Relaxed point defects in Cu2CdGeTeS3 (Cm)

Each is one defect in a periodic cell, named by the atoms that it adds and removes. Nearby atoms may have rearranged, and its site needn't be the most stable one. Unless it was free, the lattice is the bulk crystal's, which may come from another functional.

Sb in place of one S atom (Cd6Cu12Ge6S17SbTe6, charge +1), loosely relaxed in r2SCAN:
48
Lattice="3.8807 -7.9938 -5.4292 4.1509 -7.9938 5.4243 -8.0316 -7.9938 0.0049" pbc="T T T"
S -2.184 -13.721 -4.396
S 1.818 -9.789 -4.295
Cd -2.193 -15.955 -3.14
Cd 2.062 -12.009 -3.028
Ge -2.21 -12.044 -2.874
Ge 1.746 -7.985 -2.906
S 4.068 -11.999 -1.461
Te 3.819 -15.989 -1.357
S -3.934 -12.036 -1.423
S 0.027 -8.043 -1.427
Te -0.231 -19.814 -1.324
Sb -0.159 -16.009 -1.3
Te -0.152 -12.192 -1.308
Te -4.264 -8.006 -1.255
Te 3.743 -7.999 -1.34
Te -0.209 -3.948 -1.274
Cu 0.048 -9.875 -0.065
Cu 0.066 -6.208 -0.06
Cu -0.041 -22.1 -0.024
Cu 4.018 -18.188 -0.044
Cu -4.033 -13.815 -0.004
Cu 4.003 -13.787 -0.047
Cu -3.974 -10.246 -0.014
Cu 4.017 -10.214 -0.043
Cu -3.988 -5.776 0.001
Cu -0.044 -1.722 0.019
Cu -0.019 -17.887 0.376
Cu -0.026 -14.096 0.385
S -6.047 -10.205 1.03
S -1.968 -9.817 1.042
S -1.959 -6.189 1.033
S 5.981 -14.169 1.108
S 2.017 -10.203 1.084
S 2.011 -5.778 1.125
S 2.07 -18.204 1.209
S -2.133 -17.795 1.233
S -2.114 -14.176 1.226
S 2.056 -13.768 1.197
Ge -2.049 -7.982 2.437
Cd 2.142 -7.997 2.424
Cd -1.857 -20.035 2.529
Cd 2.112 -15.976 2.523
Cd -1.832 -11.918 2.487
Ge 1.893 -3.948 2.487
Ge -2.135 -15.982 2.622
Ge 1.954 -11.941 2.557
S -3.895 -15.932 4.032
S 0.203 -12.002 3.987

Sb in place of one S atom (Cd6Cu12Ge6S17SbTe6, atomic moments summing to 0.7 μB), loosely relaxed in r2SCAN:
48
Lattice="3.8807 -7.9938 -5.4292 4.1509 -7.9938 5.4243 -8.0316 -7.9938 0.0049" pbc="T T T"
Sb -2.136 -13.869 -4.513
S 1.865 -9.797 -4.286
Cd -2.033 -16.038 -2.879
Cd 1.976 -11.975 -2.905
Ge -2.296 -11.888 -2.851
Ge 1.8 -8.007 -2.871
S 0.064 -16.033 -1.405
S 4.065 -12.013 -1.427
S 0.055 -8.017 -1.427
Te -0.21 -20.026 -1.294
Te 3.822 -15.991 -1.301
Te -0.252 -11.963 -1.277
S -3.995 -11.909 -1.332
Te -4.194 -8.035 -1.342
Te -0.222 -4.038 -1.319
Te 3.767 -7.985 -1.235
Cu -0.26 -22.334 -0.2
Cu -3.746 -5.784 -0.143
Cu 4.026 -18.197 0.026
Cu 0.056 -17.814 0.022
Cu 0.002 -14.208 -0.038
Cu 4 -13.787 0.013
Cu -3.979 -13.737 0.014
Cu 4.09 -10.226 -0.012
Cu -0.01 -9.774 0.038
Cu 0.062 -6.244 0.009
Cu -0.013 -1.858 0.018
Cu -4.033 -10.15 0.112
S -1.982 -17.801 1.114
S -2 -14.187 1.116
S 1.969 -13.741 1.089
S 2.038 -10.165 1.057
S 2.023 -5.782 1.126
S 2.029 -18.064 1.166
S 5.972 -14.179 1.158
S -6.068 -10.205 1.169
S -2.026 -9.777 1.167
S -1.927 -6.18 1.152
Cd 2.121 -7.994 2.405
Cd -1.836 -19.961 2.525
Ge -2.066 -15.994 2.509
Cd 2.19 -15.882 2.454
Cd -1.843 -11.997 2.483
Ge 1.948 -11.929 2.485
Ge 1.909 -4.001 2.537
Ge -2.087 -7.982 2.565
S 4.184 -8.142 3.92
S 0.239 -11.962 3.965

Sb in place of one S atom (Cd6Cu12Ge6S17SbTe6, charge -1), loosely relaxed in r2SCAN:
48
Lattice="3.8807 -7.9938 -5.4292 4.1509 -7.9938 5.4243 -8.0316 -7.9938 0.0049" pbc="T T T"
Sb -2.145 -13.899 -4.499
S 1.861 -9.797 -4.282
Cd -1.963 -16.009 -2.853
Cd 1.958 -11.988 -2.912
Ge -2.271 -11.942 -2.858
Ge 1.802 -7.99 -2.88
S 0.11 -16.056 -1.354
S 4.058 -12.018 -1.447
S 0.058 -8.005 -1.429
Te -0.266 -20.048 -1.306
Te 3.837 -16.005 -1.309
Te -0.248 -11.955 -1.252
S -3.98 -11.893 -1.332
Te -4.218 -8.004 -1.345
Te -0.22 -4.034 -1.329
Te 3.773 -7.981 -1.242
Cu -0.214 -22.339 -0.162
Cu -3.743 -5.77 -0.061
Cu 4.028 -18.211 0.025
Cu 0.055 -17.865 0.041
Cu -0.004 -14.205 -0.029
Cu 3.976 -13.798 0.001
Cu -3.961 -13.727 0.003
Cu 4.087 -10.231 -0.025
Cu -0.013 -9.757 0.04
Cu 0.099 -6.232 0.006
Cu -0.043 -1.83 -0.023
Cu -4.043 -10.126 0.105
S -1.989 -17.818 1.116
S -1.998 -14.186 1.124
S 5.954 -14.186 1.133
S 1.967 -13.753 1.109
S 2.042 -10.165 1.057
S -6.101 -10.147 1.135
S -1.888 -6.19 1.146
S 2.043 -5.743 1.105
S 2.039 -18.094 1.179
S -2.029 -9.783 1.176
Cd 2.098 -7.964 2.356
Cd -1.814 -19.994 2.516
Ge -2.09 -16.004 2.509
Cd 2.175 -15.91 2.459
Cd -1.863 -11.999 2.522
Ge 1.935 -11.93 2.489
Ge 1.91 -3.94 2.506
Ge -2.076 -7.981 2.572
S 4.137 -8.12 3.872
S 0.236 -11.993 3.989

Sb in place of one S atom (Cd6Cu12Ge6S17SbTe6, charge +2, atomic moments summing to 0.8 μB), loosely relaxed in r2SCAN:
48
Lattice="3.8807 -7.9938 -5.4292 4.1509 -7.9938 5.4243 -8.0316 -7.9938 0.0049" pbc="T T T"
Sb -2.146 -13.873 -4.518
S 1.86 -9.801 -4.288
Cd -2.065 -16.099 -2.907
Cd 2.013 -11.969 -2.905
Ge -2.289 -11.808 -2.876
Ge 1.794 -8.011 -2.875
S 0.041 -16.002 -1.45
S 4.084 -12.013 -1.401
S -3.99 -11.911 -1.363
S 0.053 -8.032 -1.425
Te -0.173 -20.003 -1.252
Te 3.804 -15.979 -1.293
Te -0.259 -11.973 -1.302
Te -4.23 -8.051 -1.298
Te -0.216 -4.063 -1.299
Te 3.766 -7.965 -1.246
Cu -0.286 -22.324 -0.212
Cu -3.752 -5.793 -0.184
Cu 4.014 -18.196 0.003
Cu 0.052 -17.743 0.003
Cu 0.01 -14.2 -0.045
Cu 4.006 -13.782 0.023
Cu -3.996 -13.719 0.006
Cu 4.099 -10.206 -0.014
Cu 0.013 -9.789 0.02
Cu 0.041 -6.276 0.018
Cu -4.022 -10.187 0.113
Cu -0.004 -1.894 0.051
S 2.049 -10.161 1.045
S -1.977 -17.779 1.123
S -2.001 -14.173 1.11
S 1.965 -13.727 1.094
S -1.946 -6.178 1.148
S 2.021 -5.833 1.149
S 2.022 -17.999 1.151
S 5.975 -14.178 1.161
S -6.047 -10.278 1.184
S -2.006 -9.784 1.155
Cd -1.859 -19.945 2.506
Ge -2.093 -15.972 2.504
Cd 2.18 -15.835 2.483
Cd -1.839 -11.997 2.473
Ge 1.973 -11.918 2.485
Cd 2.133 -8.033 2.458
Ge -2.087 -7.986 2.552
Ge 1.921 -4.068 2.565
S 0.25 -11.953 3.947
S -3.828 -16.152 3.986
